Relaxed structures: Pm-3m PdCu3(110) on Cm ScAl3N4(010) [wurtzite (11-20)]

6 cells of PdCu3(110) on 2 of ScAl3N4(010), with [1-10] along [101]; the film is strained by +1.7% and −2.5% in the plane and +0.1% along its normal. The learned potential PET-MAD placed the film on the substrate, for up to three pairs of terminations. DFT then relaxed up to 6 Å on each side of the interface, with the rest of the substrate held and the rest of the film rigid, and the same atoms of each slab alone.

The interface (72 Al, 90 Cu, 96 N, 30 Pd and 24 Sc atoms), relaxed in r2SCAN+rVV10:
312
Lattice="0.0003 10.1111 0 -11.1839 0 0 0 0 44.8" pbc="T T F"
Sc -8.468 4.989 6.847
Sc -2.876 4.989 6.847
N -6.631 9.406 6.928
N -1.039 9.406 6.928
N -6.542 4.471 7.131
N -0.95 4.471 7.131
N -8.326 1.934 7.213
N -2.735 1.934 7.213
N -8.405 6.927 7.208
N -2.813 6.927 7.208
Al -8.17 0.13 7.298
Al -2.578 0.13 7.298
Al -6.777 7.66 7.332
Al -1.185 7.66 7.332
Al -6.7 2.709 7.425
Al -1.108 2.709 7.425
N -9.457 4.414 8.542
N -3.865 4.414 8.542
Sc -11.158 10.06 8.523
Sc -5.566 10.06 8.523
Al -5.61 5.096 8.62
Al -0.018 5.096 8.62
N -11.178 2.033 8.719
N -5.586 2.033 8.719
Al -9.355 2.548 8.668
Al -3.763 2.548 8.668
N -11.182 7.06 8.676
N -5.59 7.06 8.676
Al -9.315 7.601 8.664
Al -3.723 7.601 8.664
N -9.179 9.515 8.661
N -3.587 9.515 8.661
Sc -8.412 5.04 10.2
Sc -2.819 5.04 10.2
N -6.603 9.48 10.2
N -1.011 9.48 10.2
Al -8.343 0.035 10.268
Al -2.751 0.035 10.268
N -8.364 2.008 10.272
N -2.772 2.008 10.272
Al -6.498 2.615 10.309
Al -0.906 2.615 10.309
N -6.408 4.523 10.265
N -0.816 4.523 10.265
N -8.4 7.117 10.287
N -2.808 7.117 10.287
Al -6.548 7.603 10.293
Al -0.956 7.603 10.293
N -11.182 2.079 11.854
N -5.59 2.079 11.854
Al -9.321 2.544 11.854
Al -3.729 2.544 11.854
N -9.426 4.414 11.854
N -3.834 4.414 11.854
Al -11.147 5.108 11.854
Al -5.555 5.108 11.854
N -11.145 7.068 11.854
N -5.553 7.068 11.854
Al -9.277 7.681 11.854
Al -3.685 7.681 11.854
N -9.186 9.583 11.854
N -3.594 9.583 11.854
Sc -11.182 10.11 11.854
Sc -5.59 10.11 11.854
Al -8.351 0.052 13.454
Al -2.759 0.052 13.454
N -8.349 2.012 13.454
N -2.757 2.012 13.454
Al -6.482 2.625 13.454
Al -0.89 2.625 13.454
N -6.39 4.527 13.454
N -0.798 4.527 13.454
Sc -8.386 5.054 13.454
Sc -2.795 5.054 13.454
N -8.385 7.134 13.454
N -2.793 7.134 13.454
Al -6.525 7.6 13.454
Al -0.933 7.6 13.454
N -6.63 9.47 13.454
N -1.038 9.47 13.454
N -11.182 2.079 15.055
N -5.59 2.079 15.055
Al -9.321 2.544 15.055
Al -3.729 2.544 15.055
N -9.426 4.414 15.055
N -3.834 4.414 15.055
Al -11.147 5.108 15.055
Al -5.555 5.108 15.055
N -11.145 7.068 15.055
N -5.553 7.068 15.055
Al -9.277 7.681 15.055
Al -3.685 7.681 15.055
N -9.186 9.583 15.055
N -3.594 9.583 15.055
Sc -11.182 10.11 15.055
Sc -5.59 10.11 15.055
Al -8.351 0.052 16.656
Al -2.759 0.052 16.656
N -8.349 2.012 16.656
N -2.757 2.012 16.656
Al -6.482 2.625 16.656
Al -0.89 2.625 16.656
N -6.39 4.527 16.656
N -0.798 4.527 16.656
Sc -8.386 5.054 16.656
Sc -2.795 5.054 16.656
N -8.385 7.134 16.656
N -2.793 7.134 16.656
Al -6.525 7.6 16.656
Al -0.933 7.6 16.656
N -6.63 9.47 16.656
N -1.038 9.47 16.656
N -11.182 2.079 18.257
N -5.59 2.079 18.257
Al -9.321 2.544 18.257
Al -3.729 2.544 18.257
N -9.426 4.414 18.257
N -3.834 4.414 18.257
Al -11.147 5.108 18.257
Al -5.555 5.108 18.257
N -11.145 7.068 18.257
N -5.553 7.068 18.257
Al -9.277 7.681 18.257
Al -3.685 7.681 18.257
N -9.186 9.583 18.257
N -3.594 9.583 18.257
Sc -11.182 10.11 18.257
Sc -5.59 10.11 18.257
Al -8.348 0.055 19.841
Al -6.49 2.619 19.843
N -8.378 7.099 19.82
N -2.788 7.114 19.831
Al -6.531 7.599 19.835
Al -0.937 7.611 19.843
Al -2.755 0.048 19.862
N -8.361 2.023 19.854
N -2.769 2.014 19.856
Al -0.899 2.606 19.852
N -6.399 4.521 19.856
N -0.802 4.513 19.857
Sc -8.397 5.025 19.896
Sc -2.8 5.034 19.886
N -6.619 9.477 19.87
N -1.016 9.49 19.896
N -5.612 2.056 21.42
N -0.02 2.053 21.441
Al -9.358 2.549 21.434
Al -3.764 2.54 21.436
N -11.155 7.051 21.42
N -5.562 7.053 21.411
Al -9.284 7.646 21.384
Al -3.705 7.652 21.403
N -9.187 9.55 21.397
N -3.617 9.558 21.441
N -3.833 4.413 21.516
Al -11.157 5.084 21.457
Al -5.567 5.093 21.462
Sc -5.608 10.093 21.509
N -9.416 4.422 21.553
Sc -11.177 10.087 21.559
Al -8.379 0.043 22.998
Al -2.797 0.038 23.048
N -8.375 1.992 23.015
N -2.813 1.986 23.035
Al -6.516 2.564 23.03
N -0.852 4.438 23.046
N -8.359 7.035 22.953
N -2.795 7.054 22.969
Al -6.549 7.583 22.991
Al -0.981 7.587 22.996
Al -0.947 2.531 23.065
N -6.391 4.465 23.07
N -6.668 9.441 23.119
N -1.1 9.435 23.131
Sc -8.381 4.972 23.239
Sc -2.825 4.991 23.182
Al -9.405 7.694 24.318
N -9.477 9.514 24.34
N -11.101 6.966 24.415
N -5.501 7.009 24.44
N -0.024 1.788 24.496
N -5.621 1.856 24.483
Al -9.496 2.457 24.463
Al -3.906 2.49 24.538
Al -11.124 5.149 24.48
Al -3.758 7.652 24.457
Al -5.533 5.143 24.622
N -3.631 9.497 24.592
N -9.542 4.281 24.791
N -3.87 4.334 24.814
Sc -5.625 9.954 24.801
Sc -0.253 9.931 24.915
Cu -8.91 9.548 26.133
Pd -6.617 6.899 26.368
Cu -2.977 9.358 26.44
Pd -6.664 1.849 26.456
Cu -2.945 4.286 26.486
Pd -2.824 1.734 26.625
Cu -10.107 4.333 26.64
Pd -2.834 6.782 26.586
Pd -10.339 7.028 26.574
Pd -10.318 1.693 26.668
Cu -6.737 4.368 26.668
Cu -6.702 9.359 26.953
Cu -4.782 0.561 27.846
Cu -4.764 3.05 27.814
Cu -0.997 3.063 27.835
Cu -0.946 5.544 27.77
Cu -4.795 5.599 27.802
Cu -4.742 8.096 27.825
Cu -1.073 8.122 27.832
Cu -1.03 0.493 27.886
Cu -8.443 3.043 27.95
Cu -8.446 5.666 27.904
Cu -8.442 8.063 27.992
Cu -8.406 0.647 28.078
Cu -6.551 1.829 29.139
Pd -10.327 4.337 29.147
Pd -2.874 4.348 29.058
Cu -10.366 6.863 29.139
Cu -6.572 6.867 29.098
Pd -10.335 9.386 29.051
Pd -2.911 9.395 29.078
Cu -10.358 1.806 29.19
Cu -2.887 1.823 29.173
Pd -6.59 4.347 29.173
Cu -2.881 6.863 29.158
Pd -6.56 9.392 29.309
Cu -1.016 0.531 30.443
Cu -4.721 3.094 30.442
Cu -1.025 3.086 30.446
Cu -4.724 5.599 30.433
Cu -1.023 5.601 30.427
Cu -1.013 8.142 30.426
Cu -8.491 0.527 30.513
Cu -4.705 0.557 30.47
Cu -8.465 3.079 30.468
Cu -8.469 5.605 30.455
Cu -8.493 8.128 30.479
Cu -4.707 8.115 30.462
Pd -10.332 1.811 31.733
Pd -6.604 1.811 31.733
Pd -2.876 1.811 31.733
Cu -10.332 4.339 31.733
Cu -6.604 4.339 31.733
Cu -2.876 4.339 31.733
Pd -10.332 6.867 31.733
Pd -6.604 6.867 31.733
Pd -2.876 6.867 31.733
Cu -10.332 9.394 31.733
Cu -6.604 9.394 31.733
Cu -2.876 9.394 31.733
Cu -8.468 0.547 33.03
Cu -4.741 0.547 33.03
Cu -1.012 0.547 33.03
Cu -8.468 3.075 33.03
Cu -4.74 3.075 33.03
Cu -1.012 3.075 33.03
Cu -8.468 5.603 33.03
Cu -4.74 5.603 33.03
Cu -1.012 5.603 33.03
Cu -8.468 8.13 33.03
Cu -4.74 8.13 33.03
Cu -1.012 8.13 33.03
Cu -10.332 1.811 34.306
Cu -6.604 1.811 34.306
Cu -2.876 1.811 34.306
Pd -10.332 4.338 34.298
Pd -6.604 4.338 34.298
Pd -2.876 4.338 34.298
Cu -10.332 6.867 34.306
Cu -6.604 6.867 34.306
Cu -2.876 6.867 34.306
Pd -10.332 9.394 34.298
Pd -6.604 9.394 34.298
Pd -2.876 9.394 34.298
Cu -8.469 0.549 35.564
Cu -4.741 0.549 35.564
Cu -1.013 0.549 35.564
Cu -8.469 3.073 35.566
Cu -4.741 3.073 35.566
Cu -1.013 3.073 35.566
Cu -8.468 5.605 35.564
Cu -4.741 5.605 35.564
Cu -1.012 5.605 35.564
Cu -8.468 8.129 35.566
Cu -4.74 8.129 35.566
Cu -1.012 8.129 35.566
Pd -10.334 1.81 36.914
Pd -6.606 1.81 36.914
Pd -2.878 1.81 36.914
Cu -10.334 4.338 36.913
Cu -6.606 4.338 36.913
Cu -2.878 4.338 36.913
Pd -10.333 6.865 36.914
Pd -6.605 6.865 36.914
Pd -2.877 6.865 36.914
Cu -10.334 9.393 36.913
Cu -6.606 9.393 36.913
Cu -2.878 9.393 36.913
Cu -8.471 0.504 38.02
Cu -4.743 0.504 38.02
Cu -1.015 0.504 38.02
Cu -8.47 3.113 38.021
Cu -4.742 3.113 38.021
Cu -1.014 3.113 38.021
Cu -8.47 5.56 38.02
Cu -4.742 5.56 38.02
Cu -1.014 5.56 38.02
Cu -8.47 8.169 38.021
Cu -4.742 8.169 38.021
Cu -1.014 8.169 38.021

The strained slab of Pm-3m PdCu3(110) alone (90 Cu and 30 Pd atoms), relaxed in r2SCAN+rVV10:
120
Lattice="0.0003 10.1111 0 -11.1839 0 0 0 0 25.6" pbc="T T F"
Pd -10.323 1.786 7.086
Pd -6.595 1.786 7.086
Pd -2.867 1.786 7.086
Pd -10.323 6.842 7.086
Pd -6.595 6.842 7.086
Pd -2.867 6.842 7.086
Cu -10.323 4.314 7.172
Cu -6.595 4.314 7.172
Cu -2.867 4.314 7.172
Cu -10.323 9.37 7.172
Cu -6.595 9.37 7.172
Cu -2.867 9.37 7.172
Cu -8.459 0.528 8.337
Cu -4.731 0.528 8.337
Cu -1.003 0.528 8.337
Cu -8.459 3.047 8.336
Cu -4.731 3.047 8.336
Cu -1.003 3.047 8.336
Cu -8.459 5.583 8.337
Cu -4.731 5.583 8.337
Cu -1.003 5.583 8.337
Cu -8.459 8.102 8.336
Cu -4.731 8.102 8.336
Cu -1.003 8.102 8.336
Cu -10.323 1.788 9.625
Cu -6.595 1.788 9.625
Cu -2.867 1.788 9.625
Cu -10.323 6.844 9.625
Cu -6.595 6.844 9.625
Cu -2.867 6.844 9.625
Pd -10.322 4.316 9.661
Pd -6.595 4.316 9.661
Pd -2.866 4.316 9.661
Pd -10.322 9.371 9.661
Pd -6.594 9.371 9.661
Pd -2.866 9.371 9.661
Cu -8.459 0.525 10.937
Cu -4.731 0.525 10.937
Cu -1.002 0.525 10.937
Cu -8.459 3.051 10.937
Cu -4.731 3.051 10.937
Cu -1.002 3.051 10.937
Cu -8.458 5.581 10.937
Cu -4.73 5.581 10.937
Cu -1.002 5.581 10.937
Cu -8.458 8.107 10.937
Cu -4.73 8.107 10.937
Cu -1.002 8.107 10.937
Pd -10.322 1.788 12.21
Pd -6.594 1.788 12.21
Pd -2.866 1.788 12.21
Cu -10.322 4.316 12.21
Cu -6.594 4.316 12.21
Cu -2.866 4.316 12.21
Pd -10.322 6.844 12.21
Pd -6.594 6.844 12.21
Pd -2.866 6.844 12.21
Cu -10.322 9.371 12.21
Cu -6.594 9.371 12.21
Cu -2.866 9.371 12.21
Cu -8.458 0.524 13.507
Cu -4.731 0.524 13.507
Cu -1.002 0.524 13.507
Cu -8.458 3.052 13.507
Cu -4.73 3.052 13.507
Cu -1.002 3.052 13.507
Cu -8.458 5.58 13.507
Cu -4.73 5.58 13.507
Cu -1.002 5.58 13.507
Cu -8.458 8.107 13.507
Cu -4.73 8.107 13.507
Cu -1.002 8.107 13.507
Cu -10.322 1.788 14.783
Cu -6.594 1.788 14.783
Cu -2.866 1.788 14.783
Pd -10.322 4.315 14.774
Pd -6.594 4.315 14.774
Pd -2.866 4.315 14.774
Cu -10.322 6.844 14.783
Cu -6.594 6.844 14.783
Cu -2.866 6.844 14.783
Pd -10.322 9.371 14.774
Pd -6.593 9.371 14.774
Pd -2.866 9.371 14.774
Cu -8.459 0.526 16.041
Cu -4.731 0.526 16.041
Cu -1.003 0.526 16.041
Cu -8.459 3.05 16.042
Cu -4.731 3.05 16.042
Cu -1.003 3.05 16.042
Cu -8.458 5.582 16.041
Cu -4.731 5.582 16.041
Cu -1.002 5.582 16.041
Cu -8.458 8.106 16.042
Cu -4.73 8.106 16.042
Cu -1.002 8.106 16.042
Pd -10.323 1.787 17.391
Pd -6.595 1.787 17.391
Pd -2.868 1.787 17.391
Cu -10.324 4.315 17.389
Cu -6.596 4.315 17.389
Cu -2.868 4.315 17.389
Pd -10.323 6.842 17.391
Pd -6.595 6.842 17.391
Pd -2.867 6.842 17.391
Cu -10.324 9.37 17.389
Cu -6.596 9.37 17.389
Cu -2.868 9.37 17.389
Cu -8.461 0.481 18.497
Cu -4.733 0.481 18.497
Cu -1.005 0.481 18.497
Cu -8.46 3.09 18.498
Cu -4.732 3.09 18.498
Cu -1.004 3.09 18.498
Cu -8.46 5.537 18.497
Cu -4.732 5.537 18.497
Cu -1.004 5.537 18.497
Cu -8.46 8.146 18.498
Cu -4.732 8.146 18.498
Cu -1.004 8.146 18.498

The interface (72 Al, 90 Cu, 96 N, 30 Pd and 24 Sc atoms), relaxed in r2SCAN+rVV10:
312
Lattice="0.0003 10.1111 0 -11.1839 0 0 0 0 44.8" pbc="T T F"
Sc -8.468 4.989 6.834
Sc -2.876 4.989 6.834
N -6.631 9.406 6.915
N -1.039 9.406 6.915
N -6.542 4.471 7.118
N -0.95 4.471 7.118
N -8.326 1.934 7.2
N -2.735 1.934 7.2
N -8.405 6.927 7.195
N -2.813 6.927 7.195
Al -8.17 0.13 7.284
Al -2.578 0.13 7.284
Al -6.777 7.66 7.319
Al -1.185 7.66 7.319
Al -6.7 2.709 7.411
Al -1.108 2.709 7.411
N -9.457 4.414 8.528
N -3.865 4.414 8.528
Sc -11.158 10.06 8.51
Sc -5.566 10.06 8.51
Al -5.61 5.096 8.607
Al -0.018 5.096 8.607
N -9.179 9.515 8.648
N -3.587 9.515 8.648
N -11.178 2.033 8.706
N -5.586 2.033 8.706
Al -9.355 2.548 8.655
Al -3.763 2.548 8.655
N -11.182 7.06 8.662
N -5.59 7.06 8.662
Al -9.315 7.601 8.65
Al -3.723 7.601 8.65
Sc -8.412 5.04 10.186
Sc -2.819 5.04 10.186
N -6.603 9.48 10.187
N -1.011 9.48 10.187
Al -8.343 0.035 10.254
Al -2.751 0.035 10.254
N -8.364 2.008 10.259
N -2.772 2.008 10.259
Al -6.498 2.615 10.296
Al -0.906 2.615 10.296
N -6.408 4.523 10.251
N -0.816 4.523 10.251
N -8.4 7.117 10.274
N -2.808 7.117 10.274
Al -6.548 7.603 10.28
Al -0.956 7.603 10.28
N -11.182 2.079 11.84
N -5.59 2.079 11.84
Al -9.321 2.544 11.84
Al -3.729 2.544 11.84
N -9.426 4.414 11.84
N -3.834 4.414 11.84
Al -11.147 5.108 11.84
Al -5.555 5.108 11.84
N -11.145 7.068 11.84
N -5.553 7.068 11.84
Al -9.277 7.681 11.84
Al -3.685 7.681 11.84
N -9.186 9.583 11.84
N -3.594 9.583 11.84
Sc -11.182 10.11 11.84
Sc -5.59 10.11 11.84
Al -8.351 0.052 13.441
Al -2.759 0.052 13.441
N -8.349 2.012 13.441
N -2.757 2.012 13.441
Al -6.482 2.625 13.441
Al -0.89 2.625 13.441
N -6.39 4.527 13.441
N -0.798 4.527 13.441
Sc -8.386 5.054 13.441
Sc -2.795 5.054 13.441
N -8.385 7.134 13.441
N -2.793 7.134 13.441
Al -6.525 7.6 13.441
Al -0.933 7.6 13.441
N -6.63 9.47 13.441
N -1.038 9.47 13.441
N -11.182 2.079 15.042
N -5.59 2.079 15.042
Al -9.321 2.544 15.042
Al -3.729 2.544 15.042
N -9.426 4.414 15.042
N -3.834 4.414 15.042
Al -11.147 5.108 15.042
Al -5.555 5.108 15.042
N -11.145 7.068 15.042
N -5.553 7.068 15.042
Al -9.277 7.681 15.042
Al -3.685 7.681 15.042
N -9.186 9.583 15.042
N -3.594 9.583 15.042
Sc -11.182 10.11 15.042
Sc -5.59 10.11 15.042
Al -8.351 0.052 16.642
Al -2.759 0.052 16.642
N -8.349 2.012 16.642
N -2.757 2.012 16.642
Al -6.482 2.625 16.642
Al -0.89 2.625 16.642
N -6.39 4.527 16.642
N -0.798 4.527 16.642
Sc -8.386 5.054 16.642
Sc -2.795 5.054 16.642
N -8.385 7.134 16.642
N -2.793 7.134 16.642
Al -6.525 7.6 16.642
Al -0.933 7.6 16.642
N -6.63 9.47 16.642
N -1.038 9.47 16.642
N -11.182 2.079 18.243
N -5.59 2.079 18.243
Al -9.321 2.544 18.243
Al -3.729 2.544 18.243
N -9.426 4.414 18.243
N -3.834 4.414 18.243
Al -11.147 5.108 18.243
Al -5.555 5.108 18.243
N -11.145 7.068 18.243
N -5.553 7.068 18.243
Al -9.277 7.681 18.243
Al -3.685 7.681 18.243
N -9.186 9.583 18.243
N -3.594 9.583 18.243
Sc -11.182 10.11 18.243
Sc -5.59 10.11 18.243
Al -8.347 0.061 19.816
Al -2.751 0.053 19.844
N -8.361 2.031 19.834
N -2.768 2.019 19.845
Al -6.486 2.62 19.832
Al -0.899 2.606 19.845
N -6.397 4.523 19.842
N -0.801 4.515 19.843
N -8.379 7.102 19.812
N -2.785 7.115 19.821
Al -6.53 7.607 19.823
Al -0.937 7.617 19.834
Sc -8.395 5.029 19.88
Sc -2.799 5.036 19.87
N -6.616 9.485 19.861
N -1.012 9.496 19.889
N -9.199 9.552 21.35
N -5.603 2.056 21.415
N -0.027 2.05 21.442
Al -3.758 2.547 21.429
Al -9.37 2.565 21.405
Al -11.166 5.1 21.441
Al -5.569 5.104 21.444
N -11.168 7.069 21.426
N -5.559 7.066 21.4
Al -9.291 7.651 21.379
Al -3.694 7.658 21.398
N -3.603 9.561 21.413
N -9.425 4.439 21.532
N -3.836 4.421 21.497
Sc -5.594 10.09 21.505
Sc -0.001 10.081 21.566
Al -8.385 0.059 22.923
Al -2.817 0.048 23.032
N -8.373 2.01 22.953
N -2.823 1.997 23.047
Al -6.527 2.578 23.005
N -0.852 4.449 23.025
N -6.411 4.479 23.038
N -8.361 7.059 22.959
N -2.801 7.061 22.988
Al -6.552 7.601 22.974
Al -0.981 7.606 23.023
Al -0.939 2.539 23.079
N -6.681 9.461 23.105
Sc -8.395 4.997 23.22
Sc -2.83 4.99 23.166
N -1.113 9.459 23.169
N -9.492 9.544 24.265
Al -9.434 2.473 24.439
N -11.053 6.982 24.428
Al -9.356 7.737 24.363
Al -3.812 7.686 24.444
N -11.169 1.858 24.54
N -5.713 1.905 24.539
Al -3.956 2.485 24.538
Al -11.124 5.144 24.451
N -5.556 7.016 24.455
N -3.763 9.525 24.487
Al -5.551 5.14 24.59
N -9.522 4.3 24.801
N -3.909 4.324 24.758
Sc -5.706 9.984 24.839
Sc -0.223 9.988 24.93
Cu -8.587 0.18 25.711
Cu -6.628 6.981 26.168
Cu -6.8 2.024 26.259
Cu -2.983 9.539 26.31
Cu -2.929 4.446 26.395
Cu -10.695 7.022 26.389
Cu -10.487 1.938 26.549
Cu -10.344 4.404 26.602
Cu -6.796 4.475 26.613
Cu -2.878 7.052 26.63
Cu -2.935 1.959 26.694
Cu -6.862 9.206 27.037
Cu -9.014 8.409 27.478
Pd -4.917 0.713 27.7
Pd -1.119 0.665 27.737
Cu -4.858 3.245 27.69
Cu -1.115 3.22 27.741
Pd -4.853 5.773 27.675
Pd -8.57 5.935 27.654
Cu -4.737 8.287 27.699
Cu -1.133 8.306 27.731
Cu -8.538 3.297 27.771
Pd -1.125 5.699 27.753
Pd -8.54 0.832 27.961
Cu -6.714 7.22 28.851
Cu -10.478 2.045 29.047
Cu -6.66 2.127 29.008
Cu -3.011 4.509 28.991
Cu -10.397 4.576 29.048
Cu -10.484 7.088 28.984
Cu -3.002 9.579 28.968
Cu -3.001 1.988 29.092
Cu -6.734 4.647 29.062
Cu -2.987 7.02 29.082
Cu -10.474 9.64 29.058
Cu -6.672 9.75 29.258
Cu -4.808 0.793 30.346
Cu -1.131 0.772 30.342
Pd -8.571 3.318 30.337
Pd -4.851 3.323 30.325
Pd -1.13 3.306 30.331
Cu -4.87 5.846 30.304
Cu -1.113 5.827 30.341
Cu -8.579 5.86 30.3
Pd -8.59 8.372 30.255
Pd -4.842 8.353 30.318
Pd -1.134 8.35 30.325
Cu -8.613 0.79 30.432
Cu -10.445 2.044 31.611
Cu -6.717 2.044 31.611
Cu -2.989 2.044 31.611
Cu -10.445 4.572 31.611
Cu -6.717 4.572 31.611
Cu -2.989 4.572 31.611
Cu -10.445 7.1 31.611
Cu -6.717 7.1 31.611
Cu -2.989 7.1 31.611
Cu -10.445 9.628 31.611
Cu -6.717 9.628 31.611
Cu -2.989 9.628 31.611
Pd -8.581 0.78 32.908
Pd -4.853 0.78 32.908
Pd -1.125 0.78 32.908
Cu -8.581 3.308 32.908
Cu -4.853 3.308 32.908
Cu -1.125 3.308 32.908
Pd -8.581 5.836 32.908
Pd -4.853 5.836 32.908
Pd -1.125 5.836 32.908
Cu -8.581 8.364 32.908
Cu -4.853 8.364 32.908
Cu -1.125 8.364 32.908
Cu -10.445 2.043 34.175
Cu -6.717 2.043 34.175
Cu -2.989 2.043 34.175
Cu -10.445 4.574 34.177
Cu -6.717 4.574 34.177
Cu -2.989 4.574 34.177
Cu -10.445 7.099 34.175
Cu -6.717 7.099 34.175
Cu -2.989 7.099 34.175
Cu -10.445 9.63 34.177
Cu -6.717 9.63 34.177
Cu -2.989 9.63 34.177
Pd -8.581 3.307 35.448
Pd -4.853 3.307 35.448
Pd -1.125 3.307 35.448
Pd -8.58 8.363 35.448
Pd -4.852 8.363 35.448
Pd -1.124 8.363 35.448
Cu -8.583 0.78 35.468
Cu -4.855 0.78 35.468
Cu -1.127 0.78 35.468
Cu -8.583 5.835 35.468
Cu -4.855 5.835 35.468
Cu -1.127 5.835 35.468
Cu -10.444 2.041 36.772
Cu -6.716 2.041 36.772
Cu -2.988 2.041 36.772
Cu -10.446 4.575 36.769
Cu -6.718 4.575 36.769
Cu -2.99 4.575 36.769
Cu -10.444 7.096 36.772
Cu -6.716 7.096 36.772
Cu -2.988 7.096 36.772
Cu -10.446 9.63 36.769
Cu -6.718 9.63 36.769
Cu -2.99 9.63 36.769
Cu -8.581 3.305 37.941
Cu -4.853 3.305 37.941
Cu -1.125 3.305 37.941
Cu -8.58 8.361 37.941
Cu -4.852 8.361 37.941
Cu -1.124 8.361 37.941
Pd -8.581 0.777 38.009
Pd -4.853 0.777 38.009
Pd -1.125 0.777 38.009
Pd -8.581 5.833 38.009
Pd -4.853 5.833 38.009
Pd -1.125 5.833 38.009

The strained slab of Pm-3m PdCu3(110) alone (90 Cu and 30 Pd atoms), relaxed in r2SCAN+rVV10:
120
Lattice="0.0003 10.1111 0 -11.1839 0 0 0 0 25.6" pbc="T T F"
Cu -10.429 2.115 7.107
Cu -6.707 2.112 7.106
Cu -2.973 2.113 7.108
Cu -10.431 4.557 7.108
Cu -6.704 4.556 7.106
Cu -2.976 4.556 7.108
Cu -10.433 7.167 7.109
Cu -6.702 7.171 7.108
Cu -2.976 7.17 7.107
Cu -10.431 9.611 7.108
Cu -6.707 9.614 7.106
Cu -2.974 9.614 7.108
Pd -8.569 0.807 8.216
Pd -4.84 0.809 8.207
Pd -1.108 0.808 8.211
Cu -8.567 3.336 8.214
Cu -4.841 3.336 8.211
Cu -1.11 3.336 8.211
Pd -8.566 5.862 8.212
Pd -4.839 5.864 8.211
Pd -1.112 5.863 8.213
Cu -8.566 8.39 8.211
Cu -4.839 8.394 8.212
Cu -1.11 8.391 8.212
Cu -10.431 2.067 9.564
Cu -6.701 2.067 9.563
Cu -2.976 2.065 9.562
Cu -10.431 4.6 9.565
Cu -6.701 4.601 9.562
Cu -2.975 4.601 9.564
Cu -10.429 7.121 9.564
Cu -6.702 7.121 9.563
Cu -2.975 7.119 9.564
Cu -10.43 9.656 9.565
Cu -6.701 9.657 9.563
Cu -2.974 9.655 9.562
Cu -8.565 0.805 10.82
Cu -4.841 0.804 10.816
Cu -1.113 0.804 10.818
Pd -8.565 3.333 10.827
Pd -4.837 3.332 10.827
Pd -1.11 3.332 10.826
Cu -8.567 5.86 10.818
Cu -4.84 5.859 10.818
Cu -1.111 5.86 10.819
Pd -8.564 8.388 10.826
Pd -4.837 8.387 10.827
Pd -1.108 8.387 10.827
Cu -10.43 2.068 12.096
Cu -6.702 2.068 12.096
Cu -2.974 2.068 12.096
Cu -10.43 4.596 12.096
Cu -6.702 4.596 12.096
Cu -2.974 4.596 12.096
Cu -10.43 7.124 12.096
Cu -6.702 7.124 12.096
Cu -2.974 7.124 12.096
Cu -10.43 9.652 12.096
Cu -6.702 9.652 12.096
Cu -2.974 9.652 12.096
Pd -8.566 0.804 13.393
Pd -4.838 0.804 13.393
Pd -1.11 0.804 13.393
Cu -8.566 3.332 13.393
Cu -4.838 3.332 13.393
Cu -1.11 3.332 13.393
Pd -8.566 5.86 13.393
Pd -4.838 5.86 13.393
Pd -1.11 5.86 13.393
Cu -8.566 8.388 13.393
Cu -4.838 8.388 13.393
Cu -1.11 8.388 13.393
Cu -10.43 2.067 14.66
Cu -6.702 2.067 14.66
Cu -2.974 2.067 14.66
Cu -10.43 4.598 14.661
Cu -6.702 4.598 14.661
Cu -2.974 4.598 14.661
Cu -10.43 7.123 14.66
Cu -6.702 7.123 14.66
Cu -2.974 7.123 14.66
Cu -10.43 9.654 14.661
Cu -6.702 9.654 14.661
Cu -2.974 9.654 14.661
Pd -8.565 3.331 15.933
Pd -4.837 3.331 15.933
Pd -1.109 3.331 15.933
Pd -8.565 8.387 15.933
Pd -4.837 8.387 15.933
Pd -1.109 8.387 15.933
Cu -8.568 0.804 15.953
Cu -4.84 0.804 15.953
Cu -1.112 0.804 15.953
Cu -8.568 5.859 15.953
Cu -4.84 5.859 15.953
Cu -1.112 5.859 15.953
Cu -10.429 2.065 17.257
Cu -6.701 2.065 17.257
Cu -2.973 2.065 17.257
Cu -10.431 4.598 17.254
Cu -6.703 4.598 17.254
Cu -2.975 4.598 17.254
Cu -10.429 7.12 17.257
Cu -6.701 7.12 17.257
Cu -2.973 7.12 17.257
Cu -10.431 9.654 17.254
Cu -6.702 9.654 17.254
Cu -2.975 9.654 17.254
Cu -8.566 3.329 18.425
Cu -4.838 3.329 18.425
Cu -1.11 3.329 18.425
Cu -8.565 8.385 18.425
Cu -4.837 8.385 18.425
Cu -1.109 8.385 18.425
Pd -8.566 0.801 18.494
Pd -4.838 0.801 18.494
Pd -1.11 0.801 18.494
Pd -8.566 5.857 18.494
Pd -4.838 5.857 18.494
Pd -1.11 5.857 18.494
